Relaxed structures from a DFT study of an adlayer of NH3 on Al/Rh-terminated RhAl(110)

They can include metastable forms and reference structures, such as a clean host or a free molecule. Learned potentials proposed many of the starting structures, and made any amorphous part.

A slab (Al32H12N4Rh32), relaxed in rev-vdW-DF2 with the first 32 atoms held:
80
Lattice="10.3569 0 0 -3.4523 9.7646 0 0 0 22.5" pbc="T T F"
Rh 0.863 1.221 6
Al 3.452 1.221 6
Rh 6.042 1.221 6
Al 8.631 1.221 6
Al 0 3.662 6
Rh 2.589 3.662 6
Al 5.178 3.662 6
Rh 7.768 3.662 6
Rh -0.863 6.103 6
Al 1.726 6.103 6
Rh 4.315 6.103 6
Al 6.905 6.103 6
Al -1.726 8.544 6
Rh 0.863 8.544 6
Al 3.452 8.544 6
Rh 6.042 8.544 6
Al 0 0 8.114
Rh 2.589 0 8.114
Al 5.178 0 8.114
Rh 7.768 0 8.114
Rh -0.863 2.441 8.114
Al 1.726 2.441 8.114
Rh 4.315 2.441 8.114
Al 6.905 2.441 8.114
Al -1.726 4.882 8.114
Rh 0.863 4.882 8.114
Al 3.452 4.882 8.114
Rh 6.042 4.882 8.114
Rh -2.589 7.324 8.114
Al 0 7.324 8.114
Rh 2.589 7.324 8.114
Al 5.179 7.324 8.114
Rh 0.864 1.22 10.211
Rh 6.04 1.222 10.167
Rh 2.588 3.663 10.167
Rh 7.768 3.661 10.211
Rh -0.864 6.104 10.167
Rh 4.316 6.102 10.211
Rh 0.864 8.544 10.211
Rh 6.04 8.545 10.167
Al 3.45 1.219 10.266
Al 8.632 1.223 10.266
Al -0.002 3.66 10.266
Al 5.179 3.664 10.266
Al 1.727 6.106 10.266
Al 6.902 6.101 10.266
Al -1.725 8.546 10.266
Al 3.45 8.542 10.266
Al 5.194 0.03 12.347
Rh 7.765 0.003 12.273
Rh 4.312 2.442 12.273
Al 6.883 2.415 12.347
Al 1.743 2.47 12.347
Al -1.71 4.912 12.347
Rh 0.861 4.885 12.273
Al 3.43 4.857 12.347
Al -0.021 7.297 12.347
Rh 7.765 7.325 12.273
Al 5.196 7.353 12.347
Al 6.882 9.74 12.347
Rh 2.583 0.003 12.365
Rh 9.489 2.446 12.365
Rh 6.035 4.885 12.365
Rh 2.584 7.329 12.365
N -0.829 2.413 14.647
N 6.079 4.859 14.647
N 2.624 7.295 14.646
N -0.825 9.741 14.646
H 2.935 0.896 14.978
H 8.76 1.821 14.978
H 0.051 2.038 15.015
H -0.933 3.364 15.016
H 6.727 4.156 15.015
H 5.149 4.639 15.016
H 6.38 5.781 14.978
H 1.861 6.695 14.977
H 3.507 6.928 15.015
H 2.511 8.244 15.018
H -0.182 9.033 15.014
H -1.757 9.527 15.017

A slab (Al32H12N4Rh32), relaxed in rev-vdW-DF2 with the first 32 atoms held:
80
Lattice="10.3569 0 0 -3.4523 9.7646 0 0 0 22.5" pbc="T T F"
Rh 0.863 1.221 6
Al 3.452 1.221 6
Rh 6.042 1.221 6
Al 8.631 1.221 6
Al 0 3.662 6
Rh 2.589 3.662 6
Al 5.178 3.662 6
Rh 7.768 3.662 6
Rh -0.863 6.103 6
Al 1.726 6.103 6
Rh 4.315 6.103 6
Al 6.905 6.103 6
Al -1.726 8.544 6
Rh 0.863 8.544 6
Al 3.452 8.544 6
Rh 6.042 8.544 6
Al 0 0 8.114
Rh 2.589 0 8.114
Al 5.178 0 8.114
Rh 7.768 0 8.114
Rh -0.863 2.441 8.114
Al 1.726 2.441 8.114
Rh 4.315 2.441 8.114
Al 6.905 2.441 8.114
Al -1.726 4.882 8.114
Rh 0.863 4.882 8.114
Al 3.452 4.882 8.114
Rh 6.042 4.882 8.114
Rh -2.589 7.324 8.114
Al 0 7.324 8.114
Rh 2.589 7.324 8.114
Al 5.179 7.324 8.114
Rh 0.87 1.228 10.192
Al 3.449 1.221 10.247
Rh 6.048 1.216 10.171
Al 8.637 1.223 10.239
Al 0 3.657 10.249
Rh 2.581 3.654 10.186
Rh 7.737 3.681 10.184
Rh -0.891 6.121 10.182
Rh 4.311 6.101 10.214
Rh 0.893 8.527 10.182
Rh 6.069 8.532 10.192
Al 5.17 3.659 10.267
Al 1.726 6.097 10.263
Al 6.899 6.099 10.292
Al 3.458 8.546 10.267
Al -1.721 8.555 10.262
Rh 9.482 2.449 12.246
Rh 2.606 0.005 12.256
Rh 7.785 0.006 12.26
Rh 4.3 2.427 12.258
Rh 0.847 4.879 12.254
Al 0.014 7.328 12.316
Al 5.188 7.346 12.335
Al 5.167 0.034 12.375
Al 0.008 0.053 12.384
Al 6.915 2.406 12.357
Al 3.408 4.835 12.358
Al -1.704 4.856 12.356
Rh 6.016 4.872 12.367
Rh -2.58 7.339 12.358
Rh 2.613 7.319 12.364
Al 1.72 2.425 12.698
N 6.033 4.579 14.625
N -2.403 7.499 14.617
N 2.449 7.503 14.606
H -1.768 8.297 14.74
N 1.568 2.457 14.797
H 5.345 3.833 14.782
H 1.639 8.072 14.879
H 6.94 4.251 14.975
H 2.343 6.572 15.017
H 3.293 7.957 14.968
H 0.652 2.067 15.055
H 1.606 3.431 15.124
H -1.975 6.676 15.054
H 7.068 7.718 15.085
H 2.319 1.91 15.234
H 5.747 5.405 15.157

A slab (Al32H15N5Rh32), relaxed in rev-vdW-DF2 with the first 32 atoms held:
84
Lattice="10.3569 0 0 -3.4523 9.7646 0 0 0 22.5" pbc="T T F"
Rh 0.863 1.221 6
Al 3.452 1.221 6
Rh 6.042 1.221 6
Al 8.631 1.221 6
Al 0 3.662 6
Rh 2.589 3.662 6
Al 5.178 3.662 6
Rh 7.768 3.662 6
Rh -0.863 6.103 6
Al 1.726 6.103 6
Rh 4.315 6.103 6
Al 6.905 6.103 6
Al -1.726 8.544 6
Rh 0.863 8.544 6
Al 3.452 8.544 6
Rh 6.042 8.544 6
Al 0 0 8.114
Rh 2.589 0 8.114
Al 5.178 0 8.114
Rh 7.768 0 8.114
Rh -0.863 2.441 8.114
Al 1.726 2.441 8.114
Rh 4.315 2.441 8.114
Al 6.905 2.441 8.114
Al -1.726 4.882 8.114
Rh 0.863 4.882 8.114
Al 3.452 4.882 8.114
Rh 6.042 4.882 8.114
Rh -2.589 7.324 8.114
Al 0 7.324 8.114
Rh 2.589 7.324 8.114
Al 5.179 7.324 8.114
Rh 0.871 1.232 10.187
Al 3.45 1.222 10.246
Rh 6.066 1.2 10.178
Rh 2.581 3.65 10.188
Al 0.002 3.66 10.247
Rh 7.742 3.683 10.178
Rh -0.891 6.119 10.178
Rh 4.312 6.098 10.209
Rh 0.892 8.527 10.178
Rh 6.045 8.549 10.209
Al 8.64 1.224 10.26
Al 5.168 3.659 10.261
Al 1.727 6.092 10.261
Al 6.9 6.106 10.29
Al 3.457 8.541 10.289
Al -1.726 8.554 10.26
Rh 2.608 0.006 12.256
Rh 4.315 2.421 12.258
Al 6.904 2.442 12.291
Rh -0.863 2.461 12.257
Rh 0.845 4.875 12.259
Al 0.001 7.323 12.291
Al 5.179 7.324 12.33
Al 5.152 0.019 12.356
Rh 7.793 0.001 12.359
Al 0.042 0.059 12.354
Al 3.41 4.822 12.355
Al -1.699 4.863 12.356
Rh 6.016 4.882 12.36
Rh -2.596 7.348 12.36
Rh 2.598 7.3 12.36
Al 1.724 2.438 12.713
N 7.742 0.311 14.623
N 6.067 4.582 14.624
N 2.296 7.252 14.624
N -2.286 7.405 14.623
H 8.374 1.111 14.759
N 1.73 2.451 14.82
H 5.434 3.784 14.764
H 1.757 6.388 14.765
H -1.749 8.27 14.76
H 6.812 0.576 14.969
H 6.997 4.316 14.97
H -1.721 6.619 14.967
H 1.734 8.04 14.968
H 1.116 1.706 15.173
H 2.685 2.29 15.162
H 1.377 3.357 15.154
H 5.72 5.376 15.169
H 3.161 7.191 15.17
H 7.207 7.464 15.171
H 4.64 9.284 15.171

A slab (Al32H15N5Rh32), relaxed in rev-vdW-DF2 with the first 32 atoms held:
84
Lattice="10.3569 0 0 -3.4523 9.7646 0 0 0 22.5" pbc="T T F"
Rh 0.863 1.221 6
Al 3.452 1.221 6
Rh 6.042 1.221 6
Al 8.631 1.221 6
Al 0 3.662 6
Rh 2.589 3.662 6
Al 5.178 3.662 6
Rh 7.768 3.662 6
Rh -0.863 6.103 6
Al 1.726 6.103 6
Rh 4.315 6.103 6
Al 6.905 6.103 6
Al -1.726 8.544 6
Rh 0.863 8.544 6
Al 3.452 8.544 6
Rh 6.042 8.544 6
Al 0 0 8.114
Rh 2.589 0 8.114
Al 5.178 0 8.114
Rh 7.768 0 8.114
Rh -0.863 2.441 8.114
Al 1.726 2.441 8.114
Rh 4.315 2.441 8.114
Al 6.905 2.441 8.114
Al -1.726 4.882 8.114
Rh 0.863 4.882 8.114
Al 3.452 4.882 8.114
Rh 6.042 4.882 8.114
Rh -2.589 7.324 8.114
Al 0 7.324 8.114
Rh 2.589 7.324 8.114
Al 5.179 7.324 8.114
Rh 0.843 1.232 10.189
Rh 6.022 1.234 10.19
Rh 7.786 3.646 10.189
Rh 2.595 3.657 10.208
Rh -0.869 6.106 10.208
Rh 4.298 6.119 10.186
Rh 0.884 8.533 10.186
Rh 6.061 8.53 10.19
Al 3.448 1.219 10.26
Al 8.631 1.221 10.253
Al 0.004 3.667 10.285
Al 5.178 3.666 10.259
Al 1.722 6.097 10.281
Al 6.905 6.099 10.26
Al -1.722 8.545 10.259
Al 3.453 8.546 10.251
Rh 2.589 0 12.27
Al 5.175 0.011 12.334
Rh 7.768 0.001 12.26
Al 1.718 2.411 12.34
Al 6.89 2.441 12.333
Al 3.482 4.9 12.335
Rh 6.042 4.882 12.27
Al 8.605 4.864 12.34
Al 5.19 7.324 12.334
Al 0.007 7.357 12.335
Al -3.448 9.751 12.333
Rh 9.483 2.425 12.359
Rh 4.291 2.457 12.362
Rh 0.865 4.886 12.358
Rh -2.567 7.306 12.362
Rh 2.602 7.34 12.351
H 8.663 1.269 14.602
N 4.482 2.328 14.615
N 7.606 7.444 14.614
N 2.757 7.569 14.626
N 9.257 2.11 14.668
N 0.852 4.858 14.658
H 3.352 8.406 14.703
H 5.273 1.738 14.899
H 0.29 4.048 14.928
H 6.785 7.992 14.899
H 3.624 1.925 15.002
H 4.635 3.272 14.985
H 7.514 6.501 15.003
H -1.913 7.904 14.984
H 1.788 4.745 15.06
H 0.422 5.696 15.065
H 3.235 6.796 15.103
H 1.866 7.77 15.096
H -0.256 1.85 15.194
H 8.726 2.82 15.189

A slab (Al32H15N5Rh32), relaxed in rev-vdW-DF2 with the first 32 atoms held:
84
Lattice="10.3569 0 0 -3.4523 9.7646 0 0 0 22.5" pbc="T T F"
Rh 0.863 1.221 6
Al 3.452 1.221 6
Rh 6.042 1.221 6
Al 8.631 1.221 6
Al 0 3.662 6
Rh 2.589 3.662 6
Al 5.178 3.662 6
Rh 7.768 3.662 6
Rh -0.863 6.103 6
Al 1.726 6.103 6
Rh 4.315 6.103 6
Al 6.905 6.103 6
Al -1.726 8.544 6
Rh 0.863 8.544 6
Al 3.452 8.544 6
Rh 6.042 8.544 6
Al 0 0 8.114
Rh 2.589 0 8.114
Al 5.178 0 8.114
Rh 7.768 0 8.114
Rh -0.863 2.441 8.114
Al 1.726 2.441 8.114
Rh 4.315 2.441 8.114
Al 6.905 2.441 8.114
Al -1.726 4.882 8.114
Rh 0.863 4.882 8.114
Al 3.452 4.882 8.114
Rh 6.042 4.882 8.114
Rh -2.589 7.324 8.114
Al 0 7.324 8.114
Rh 2.589 7.324 8.114
Al 5.179 7.324 8.114
Rh 0.888 1.198 10.183
Rh 6.046 1.235 10.18
Al 8.631 1.22 10.244
Rh 7.768 3.649 10.185
Rh 2.564 3.683 10.184
Al 5.178 3.663 10.237
Rh -0.838 6.076 10.182
Rh 4.29 6.133 10.201
Al 6.899 6.098 10.238
Rh 6.043 8.53 10.19
Rh 0.857 8.553 10.207
Al 3.458 1.225 10.262
Al -0.008 3.653 10.258
Al 1.731 6.109 10.285
Al -1.725 8.544 10.254
Al 3.456 8.55 10.271
Rh 6.033 4.87 12.226
Rh -2.573 7.312 12.237
Rh 7.776 0.021 12.257
Al 5.213 0.064 12.334
Al 1.732 2.429 12.312
Rh 9.499 2.423 12.254
Rh 4.316 2.462 12.253
Al -0.029 7.303 12.318
Rh 0.848 4.869 12.352
Al 3.484 4.877 12.365
Al 8.583 4.859 12.374
Rh 2.594 7.336 12.354
Rh -0.838 9.745 12.362
Al 6.876 9.763 12.364
Al 5.193 7.326 12.565
Al 6.922 2.451 12.685
N 2.406 0.148 14.609
N 0.742 4.634 14.61
H 6.632 7.159 14.628
N 2.507 7.544 14.621
H 0.187 3.773 14.711
N 5.599 7.214 14.685
N 6.864 2.528 14.79
H 3.039 8.4 14.822
H 1.55 0.651 14.874
H 3.21 0.668 14.973
H 1.549 7.682 14.956
H -1.083 8.977 15.024
H 5.916 2.292 15.111
H 7.081 3.487 15.09
H 1.655 4.481 15.052
H 0.246 5.392 15.09
H 5.278 6.329 15.106
H 2.919 6.76 15.138
H 7.548 1.875 15.189
H 5.35 8.019 15.279

A slab (Al32H15N5Rh32), relaxed in rev-vdW-DF2 with the first 32 atoms held:
84
Lattice="10.3569 0 0 -3.4523 9.7646 0 0 0 22.5" pbc="T T F"
Rh 0.863 1.221 6
Al 3.452 1.221 6
Rh 6.042 1.221 6
Al 8.631 1.221 6
Al 0 3.662 6
Rh 2.589 3.662 6
Al 5.178 3.662 6
Rh 7.768 3.662 6
Rh -0.863 6.103 6
Al 1.726 6.103 6
Rh 4.315 6.103 6
Al 6.905 6.103 6
Al -1.726 8.544 6
Rh 0.863 8.544 6
Al 3.452 8.544 6
Rh 6.042 8.544 6
Al 0 0 8.114
Rh 2.589 0 8.114
Al 5.178 0 8.114
Rh 7.768 0 8.114
Rh -0.863 2.441 8.114
Al 1.726 2.441 8.114
Rh 4.315 2.441 8.114
Al 6.905 2.441 8.114
Al -1.726 4.882 8.114
Rh 0.863 4.882 8.114
Al 3.452 4.882 8.114
Rh 6.042 4.882 8.114
Rh -2.589 7.324 8.114
Al 0 7.324 8.114
Rh 2.589 7.324 8.114
Al 5.179 7.324 8.114
Rh 0.865 1.221 10.201
Rh 6.05 1.228 10.187
Rh 7.782 3.637 10.21
Rh 2.585 3.671 10.161
Al 5.184 3.658 10.246
Rh -0.891 6.119 10.185
Rh 4.288 6.116 10.189
Rh 0.871 8.541 10.212
Rh 6.065 8.524 10.178
Al 3.455 1.216 10.257
Al 8.627 1.223 10.273
Al -0.005 3.665 10.256
Al 1.723 6.103 10.261
Al 6.899 6.093 10.251
Al 3.454 8.549 10.262
Al -1.72 8.552 10.284
Al 5.21 0.035 12.345
Rh 4.316 2.444 12.251
Al 1.764 2.483 12.315
Rh 0.859 4.889 12.258
Rh 6.032 4.884 12.25
Al 8.621 4.869 12.338
Al -0.007 7.302 12.336
Al 5.164 7.32 12.325
Rh 4.325 9.76 12.269
Al 6.88 9.755 12.326
Rh 2.588 0.012 12.355
Rh -0.847 2.446 12.359
Al 3.466 4.847 12.388
Rh 2.57 7.329 12.366
Rh 7.757 7.309 12.351
Al 6.9 2.445 12.627
N -0.677 2.51 14.622
N 2.747 7.194 14.612
N 7.593 7.16 14.611
N 2.708 0.157 14.659
H 5.524 2.44 14.723
H 3.183 1.056 14.805
N 6.557 2.497 14.758
H 7.009 6.325 14.75
H 0.298 2.692 14.877
H 3.513 6.575 14.901
H 9.387 1.608 15.015
H 9.121 3.264 15.035
H 1.874 6.823 14.998
H 7.112 7.961 15.036
H 2.932 8.132 14.982
H 1.801 0.188 15.139
H -1.863 7.008 15.077
H -0.175 9.186 15.092
H 6.783 3.401 15.196
H 6.912 1.716 15.328

A slab (Al32H18N6Rh32), relaxed in rev-vdW-DF2 with the first 32 atoms held:
88
Lattice="10.3569 0 0 -3.4523 9.7646 0 0 0 22.5" pbc="T T F"
Rh 0.863 1.221 6
Al 3.452 1.221 6
Rh 6.042 1.221 6
Al 8.631 1.221 6
Al 0 3.662 6
Rh 2.589 3.662 6
Al 5.178 3.662 6
Rh 7.768 3.662 6
Rh -0.863 6.103 6
Al 1.726 6.103 6
Rh 4.315 6.103 6
Al 6.905 6.103 6
Al -1.726 8.544 6
Rh 0.863 8.544 6
Al 3.452 8.544 6
Rh 6.042 8.544 6
Al 0 0 8.114
Rh 2.589 0 8.114
Al 5.178 0 8.114
Rh 7.768 0 8.114
Rh -0.863 2.441 8.114
Al 1.726 2.441 8.114
Rh 4.315 2.441 8.114
Al 6.905 2.441 8.114
Al -1.726 4.882 8.114
Rh 0.863 4.882 8.114
Al 3.452 4.882 8.114
Rh 6.042 4.882 8.114
Rh -2.589 7.324 8.114
Al 0 7.324 8.114
Rh 2.589 7.324 8.114
Al 5.179 7.324 8.114
Rh 0.862 1.221 10.177
Al 3.449 1.216 10.237
Rh 6.042 1.22 10.178
Al 8.627 1.221 10.239
Rh 2.558 3.676 10.184
Rh 7.736 3.677 10.189
Rh -0.859 6.1 10.21
Rh 4.319 6.103 10.205
Rh 0.892 8.532 10.187
Rh 6.07 8.532 10.186
Al -0.006 3.66 10.27
Al 5.175 3.658 10.265
Al 1.727 6.103 10.293
Al 6.907 6.102 10.294
Al -1.72 8.546 10.269
Al 3.458 8.548 10.268
Rh 4.284 2.429 12.248
Rh 2.602 0.006 12.272
Rh 7.785 0.006 12.267
Rh 9.462 2.431 12.255
Al 8.62 4.849 12.328
Al 3.443 4.854 12.305
Al 0.027 7.361 12.319
Al 5.205 7.358 12.319
Al -0.007 0.04 12.374
Al 5.168 0.045 12.385
Al 1.718 2.401 12.376
Al 6.897 2.396 12.396
Rh 0.85 4.875 12.391
Rh 6.012 4.874 12.386
Rh -2.557 7.326 12.37
Rh 2.623 7.331 12.37
N 6.038 4.734 14.64
N 0.925 4.783 14.647
N 2.687 7.665 14.643
N -2.494 7.671 14.653
H -1.765 8.395 14.71
H 3.356 8.443 14.72
H 3.711 2.509 14.849
H 6.867 4.214 14.947
H -0.669 1.92 14.958
H 0.527 3.906 15.041
H 5.206 4.254 15.029
H 1.895 4.843 14.97
H 0.415 5.577 15.044
H 6.087 5.671 15.045
H 1.791 7.984 15.028
H 6.996 8.072 15.03
H -2.211 6.875 15.234
H 3.035 6.884 15.208
H 0.78 1.415 15.499
N 0.025 2.079 15.708
N 3.772 2.968 15.778
H 2.823 2.938 16.167
H 4.339 2.343 16.361
H -0.407 1.785 16.59

A slab (Al32H18N6Rh32), relaxed in rev-vdW-DF2 with the first 32 atoms held:
88
Lattice="10.3569 0 0 -3.4523 9.7646 0 0 0 22.5" pbc="T T F"
Rh 0.863 1.221 6
Al 3.452 1.221 6
Rh 6.042 1.221 6
Al 8.631 1.221 6
Al 0 3.662 6
Rh 2.589 3.662 6
Al 5.178 3.662 6
Rh 7.768 3.662 6
Rh -0.863 6.103 6
Al 1.726 6.103 6
Rh 4.315 6.103 6
Al 6.905 6.103 6
Al -1.726 8.544 6
Rh 0.863 8.544 6
Al 3.452 8.544 6
Rh 6.042 8.544 6
Al 0 0 8.114
Rh 2.589 0 8.114
Al 5.178 0 8.114
Rh 7.768 0 8.114
Rh -0.863 2.441 8.114
Al 1.726 2.441 8.114
Rh 4.315 2.441 8.114
Al 6.905 2.441 8.114
Al -1.726 4.882 8.114
Rh 0.863 4.882 8.114
Al 3.452 4.882 8.114
Rh 6.042 4.882 8.114
Rh -2.589 7.324 8.114
Al 0 7.324 8.114
Rh 2.589 7.324 8.114
Al 5.179 7.324 8.114
Rh 0.863 1.209 10.189
Rh 6.037 1.226 10.2
Rh 2.612 3.636 10.177
Al -0.005 3.66 10.24
Rh 7.749 3.692 10.194
Rh -0.863 6.091 10.189
Rh 4.311 6.108 10.2
Al -1.731 8.543 10.24
Rh 0.886 8.519 10.177
Rh 6.023 8.575 10.194
Al 3.452 1.219 10.252
Al 8.634 1.225 10.261
Al 5.182 3.665 10.28
Al 1.726 6.101 10.252
Al 6.908 6.107 10.261
Al 3.456 8.547 10.28
Rh -0.866 2.45 12.246
Rh 0.879 4.872 12.243
Rh -2.593 7.332 12.247
Rh -0.847 9.754 12.243
Rh 7.772 0.017 12.349
Al 6.933 2.481 12.316
Al 3.425 4.853 12.3
Rh 6.047 4.899 12.349
Al 5.206 7.363 12.315
Al 1.698 9.736 12.3
Al 1.685 2.436 12.362
Rh 4.325 2.417 12.353
Al -0.042 7.318 12.362
Rh 2.598 7.299 12.353
Al 0.025 0.013 12.609
Al -1.7 4.895 12.609
N 7.668 0.216 14.623
N 4.064 2.337 14.63
N 5.943 5.11 14.623
N 2.33 7.211 14.63
H -0.303 4.716 14.681
N -1.33 4.836 14.738
H -2.028 9.613 14.68
N -3.056 9.722 14.736
H 8.164 1.093 14.83
H 3.69 1.39 14.775
H 6.444 5.985 14.823
H 1.957 6.263 14.767
H 6.702 0.315 14.956
H 3.366 3.008 14.976
H 4.978 5.216 14.956
H 1.628 7.879 14.976
H 4.656 9.214 15.146
H 4.923 2.437 15.181
H 8.657 4.003 15.219
H 6.38 4.345 15.153
H 3.186 7.309 15.189
H 6.94 8.882 15.215
H 0.185 0.806 15.28
H -1.531 5.69 15.28

A slab (Al32H18N6Rh32), relaxed in rev-vdW-DF2 with the first 32 atoms held:
88
Lattice="10.3569 0 0 -3.4523 9.7646 0 0 0 22.5" pbc="T T F"
Rh 0.863 1.221 6
Al 3.452 1.221 6
Rh 6.042 1.221 6
Al 8.631 1.221 6
Al 0 3.662 6
Rh 2.589 3.662 6
Al 5.178 3.662 6
Rh 7.768 3.662 6
Rh -0.863 6.103 6
Al 1.726 6.103 6
Rh 4.315 6.103 6
Al 6.905 6.103 6
Al -1.726 8.544 6
Rh 0.863 8.544 6
Al 3.452 8.544 6
Rh 6.042 8.544 6
Al 0 0 8.114
Rh 2.589 0 8.114
Al 5.178 0 8.114
Rh 7.768 0 8.114
Rh -0.863 2.441 8.114
Al 1.726 2.441 8.114
Rh 4.315 2.441 8.114
Al 6.905 2.441 8.114
Al -1.726 4.882 8.114
Rh 0.863 4.882 8.114
Al 3.452 4.882 8.114
Rh 6.042 4.882 8.114
Rh -2.589 7.324 8.114
Al 0 7.324 8.114
Rh 2.589 7.324 8.114
Al 5.179 7.324 8.114
Rh 0.855 1.213 10.194
Al 3.445 1.215 10.235
Rh 6.038 1.224 10.172
Al 8.634 1.218 10.245
Rh 2.563 3.672 10.186
Rh 7.731 3.678 10.178
Rh -0.858 6.099 10.199
Rh 4.32 6.103 10.207
Rh 0.894 8.532 10.178
Rh 6.073 8.537 10.201
Al -0.002 3.66 10.255
Al 5.174 3.66 10.262
Al 1.73 6.103 10.282
Al 6.903 6.107 10.291
Al -1.727 8.55 10.273
Al 3.461 8.546 10.257
Rh 4.287 2.429 12.247
Rh 9.476 2.455 12.247
Rh 2.608 0 12.266
Rh 7.772 0.004 12.251
Al 8.613 4.845 12.304
Al 3.44 4.858 12.314
Al 0.028 7.36 12.299
Al 5.204 7.362 12.333
Al 5.169 0.04 12.375
Al 1.72 2.396 12.368
Al 6.911 2.403 12.381
Rh 0.841 4.888 12.358
Rh 6.01 4.87 12.381
Rh -2.578 7.335 12.361
Rh 2.621 7.331 12.356
Al 0.003 0.033 12.623
N 0.88 4.64 14.644
N 6.065 4.688 14.628
N -2.271 7.35 14.642
N 2.626 7.61 14.625
H 9.737 1.305 14.688
N 10.173 0.368 14.754
H 3.983 2.107 14.849
H 0.135 3.951 14.81
H -1.603 8.123 14.767
H 3.308 8.366 14.766
H 6.992 4.369 14.931
H 5.375 4.009 15.008
H 1.763 4.245 14.99
H -1.829 6.492 14.987
H 1.72 7.93 14.989
H 5.885 5.597 15.063
H 0.667 5.49 15.178
H 2.932 6.788 15.156
H 7.254 7.533 15.215
H 6.041 9.524 15.232
H 0.684 0.446 15.304
N 4.319 2.454 15.766
H 5.02 1.772 16.075
H 3.53 2.376 16.417

A slab (Al32H18N6Rh32), relaxed in rev-vdW-DF2 with the first 32 atoms held:
88
Lattice="10.3569 0 0 -3.4523 9.7646 0 0 0 22.5" pbc="T T F"
Rh 0.863 1.221 6
Al 3.452 1.221 6
Rh 6.042 1.221 6
Al 8.631 1.221 6
Al 0 3.662 6
Rh 2.589 3.662 6
Al 5.178 3.662 6
Rh 7.768 3.662 6
Rh -0.863 6.103 6
Al 1.726 6.103 6
Rh 4.315 6.103 6
Al 6.905 6.103 6
Al -1.726 8.544 6
Rh 0.863 8.544 6
Al 3.452 8.544 6
Rh 6.042 8.544 6
Al 0 0 8.114
Rh 2.589 0 8.114
Al 5.178 0 8.114
Rh 7.768 0 8.114
Rh -0.863 2.441 8.114
Al 1.726 2.441 8.114
Rh 4.315 2.441 8.114
Al 6.905 2.441 8.114
Al -1.726 4.882 8.114
Rh 0.863 4.882 8.114
Al 3.452 4.882 8.114
Rh 6.042 4.882 8.114
Rh -2.589 7.324 8.114
Al 0 7.324 8.114
Rh 2.589 7.324 8.114
Al 5.179 7.324 8.114
Rh 0.869 1.229 10.18
Al 3.452 1.216 10.238
Rh 6.067 1.201 10.182
Al -0.005 3.659 10.237
Rh 2.584 3.654 10.181
Rh 7.74 3.684 10.181
Rh -0.89 6.12 10.182
Rh 4.312 6.098 10.212
Rh 0.893 8.525 10.181
Rh 6.045 8.549 10.21
Al 8.637 1.225 10.266
Al 5.17 3.661 10.266
Al 1.728 6.094 10.266
Al 6.899 6.106 10.3
Al 3.457 8.54 10.3
Al -1.724 8.552 10.266
Rh 2.616 0.008 12.263
Rh 4.301 2.407 12.25
Rh -0.865 2.469 12.263
Al 6.899 2.452 12.296
Rh 0.836 4.858 12.25
Al 0.012 7.322 12.297
Al 5.181 7.327 12.329
Al 5.159 0.012 12.355
Rh 7.797 0.009 12.371
Al 0.046 0.065 12.351
Al 3.411 4.824 12.364
Al -1.708 4.868 12.355
Rh 6.002 4.884 12.389
Rh 2.604 7.287 12.389
Rh -2.591 7.354 12.371
Al 1.718 2.43 12.498
N 7.834 0.369 14.643
N 6.155 4.671 14.63
N 2.353 7.359 14.63
N -2.266 7.509 14.643
H 8.48 1.166 14.715
H -1.728 8.383 14.716
H 4.043 2.16 14.846
H 0.682 4.537 14.844
H 7.113 4.412 14.893
H 1.789 8.175 14.893
H 6.927 0.66 15.024
H 5.521 3.948 15.028
H 1.884 6.519 15.028
H -1.69 6.75 15.026
H 5.938 5.563 15.082
H 3.267 7.453 15.081
H 7.245 7.604 15.213
H 4.752 9.367 15.214
N 4.329 2.513 15.779
N 0.93 4.915 15.777
H 3.465 2.807 16.246
H 1.495 4.191 16.232
H 4.667 1.695 16.297
H 0.052 4.964 16.304

A slab (Al32H21N7Rh32), relaxed in rev-vdW-DF2 with the first 32 atoms held:
92
Lattice="10.3569 0 0 -3.4523 9.7646 0 0 0 22.5" pbc="T T F"
Rh 0.863 1.221 6
Al 3.452 1.221 6
Rh 6.042 1.221 6
Al 8.631 1.221 6
Al 0 3.662 6
Rh 2.589 3.662 6
Al 5.178 3.662 6
Rh 7.768 3.662 6
Rh -0.863 6.103 6
Al 1.726 6.103 6
Rh 4.315 6.103 6
Al 6.905 6.103 6
Al -1.726 8.544 6
Rh 0.863 8.544 6
Al 3.452 8.544 6
Rh 6.042 8.544 6
Al 0 0 8.114
Rh 2.589 0 8.114
Al 5.178 0 8.114
Rh 7.768 0 8.114
Rh -0.863 2.441 8.114
Al 1.726 2.441 8.114
Rh 4.315 2.441 8.114
Al 6.905 2.441 8.114
Al -1.726 4.882 8.114
Rh 0.863 4.882 8.114
Al 3.452 4.882 8.114
Rh 6.042 4.882 8.114
Rh -2.589 7.324 8.114
Al 0 7.324 8.114
Rh 2.589 7.324 8.114
Al 5.179 7.324 8.114
Rh 0.862 1.222 10.175
Al 3.451 1.215 10.239
Rh 6.041 1.219 10.177
Al 8.629 1.226 10.235
Rh 2.558 3.674 10.186
Rh 7.734 3.68 10.187
Rh -0.86 6.101 10.21
Rh 4.317 6.104 10.206
Rh 0.896 8.529 10.188
Rh 6.069 8.533 10.185
Al -0.007 3.66 10.272
Al 5.173 3.657 10.267
Al 1.728 6.103 10.298
Al 6.905 6.105 10.293
Al -1.72 8.546 10.269
Al 3.457 8.547 10.269
Rh 2.602 0.006 12.271
Rh 7.791 0.018 12.254
Rh 4.29 2.421 12.257
Rh 9.462 2.433 12.261
Al 3.44 4.845 12.307
Al 8.616 4.848 12.325
Al 0.025 7.361 12.316
Al 5.197 7.365 12.318
Al -0.003 0.046 12.371
Al 5.169 0.031 12.392
Al 1.722 2.399 12.374
Al 6.896 2.41 12.377
Rh 0.851 4.869 12.392
Rh 6.004 4.886 12.384
Rh -2.561 7.328 12.37
Rh 2.622 7.332 12.391
N 6.062 4.76 14.634
N 2.648 7.467 14.649
N 0.851 4.755 14.652
N -2.481 7.689 14.666
H -1.752 8.418 14.682
H 7.62 0.649 14.918
H 3.744 2.678 14.891
H 6.831 4.149 14.93
H -0.371 1.776 14.987
H 0.572 3.821 15.007
H 5.186 4.391 15.04
H 1.781 4.944 15.035
H 0.201 5.443 15.041
H 6.233 5.691 15.021
H 1.693 7.428 15.017
H 3.061 8.353 15.007
H 3.176 6.693 15.063
H 7.019 8.099 15.056
H -2.175 6.915 15.266
H 1.131 1.284 15.373
H 6.146 0.945 15.554
N 6.996 0.39 15.701
N 0.373 1.9 15.694
N 3.671 3.177 15.799
H 2.695 3.052 16.093
H 4.236 2.647 16.471
H 7.431 0.709 16.573
H 0.025 1.529 16.584
